Relaxed surfaces of HfTiRu2 (P4/mmm)

Miller indices refer to the conventional cell with roughly a = 3.2 Å, c = 6.3 Å. A slab's termination, or an adsorbate's site, needn't be the most stable one. Unless it was free, the lattice is the bulk crystal's, which may come from another functional.

A (110) slab (4 Hf, 8 Ru and 4 Ti atoms), relaxed in RPBE:
16
Lattice="4.5076 0 0 0 6.3824 0 0 0 21.7614" pbc="T T F"
Hf 0 0 7.416
Ru 2.254 1.681 7.647
Ti 0 3.191 7.619
Ru 2.254 4.701 7.647
Hf 2.254 0 9.716
Ru 0 1.649 9.75
Ti 2.254 3.191 9.734
Ru 0 4.733 9.75
Hf 0 0 12.045
Ru 2.254 1.649 12.011
Ti 0 3.191 12.028
Ru 2.254 4.733 12.011
Ru 0 1.681 14.115
Ti 2.254 3.191 14.142
Ru 0 4.701 14.115
Hf 2.254 0 14.346

A (110) slab with F added as an adsorbate (1 F, 8 Hf, 16 Ru and 8 Ti atoms), relaxed in RPBE with the first 16 atoms held:
33
Lattice="4.5076 6.3824 0 -4.5076 6.3824 0 0 0 21.7614" pbc="T T F"
Hf 0 0 6.166
Hf 0 6.382 6.166
Ti 0 3.191 6.369
Ru -2.254 4.701 6.397
Ru 2.254 4.701 6.397
Ru -2.254 8.064 6.397
Ru 2.254 8.064 6.397
Ti 0 9.574 6.369
Ru 0 1.649 8.5
Ti -2.254 3.191 8.484
Ti 2.254 3.191 8.484
Ru 0 4.733 8.5
Hf -2.254 6.382 8.466
Hf 2.254 6.382 8.466
Ru 0 8.031 8.5
Ru 0 11.116 8.5
Ru 2.256 4.715 10.739
Ru 2.256 8.05 10.739
Ti 0.002 3.191 10.755
Ru -2.252 4.741 10.753
Hf 0.037 6.382 10.815
Hf 4.473 6.382 10.816
Ru -2.252 8.024 10.753
Ti 0.002 9.573 10.755
Ru 0.039 1.687 12.845
Ti -2.252 3.191 12.836
Ru -0.029 4.694 12.845
Ru -0.029 8.07 12.845
Ti -2.252 9.574 12.836
Ru 0.039 11.078 12.845
Hf -2.25 6.382 13.098
Hf 2.258 6.382 13.42
F 2.257 6.382 15.345

A (110) slab with F added as an adsorbate (1 F, 8 Hf, 16 Ru and 8 Ti atoms), relaxed in RPBE with the first 16 atoms held:
33
Lattice="4.5076 6.3824 0 -4.5076 6.3824 0 0 0 21.7614" pbc="T T F"
Hf 0 0 6.166
Hf 0 6.382 6.166
Ti 0 3.191 6.369
Ru -2.254 4.701 6.397
Ru 2.254 4.701 6.397
Ru -2.254 8.064 6.397
Ru 2.254 8.064 6.397
Ti 0 9.574 6.369
Ru 0 1.649 8.5
Ti -2.254 3.191 8.484
Ti 2.254 3.191 8.484
Ru 0 4.733 8.5
Hf -2.254 6.382 8.466
Hf 2.254 6.382 8.466
Ru 0 8.031 8.5
Ru 0 11.116 8.5
Ru -2.254 8.035 10.732
Ti -0.002 3.2 10.768
Ru -2.255 4.718 10.757
Ru 2.254 4.739 10.753
Hf -4.505 6.384 10.791
Hf -0.004 6.382 10.789
Ru 2.252 8.035 10.812
Ti 0 9.582 10.766
Ru 0.175 1.689 12.845
Ru -0.01 4.706 12.847
Ru -0.167 8.069 12.841
Ru 0.018 11.082 12.847
Ti -2.256 9.561 12.919
Ti -2.261 3.209 12.962
Hf 2.25 6.345 13.123
Hf -2.255 6.363 13.122
F 2.314 8.059 14.429
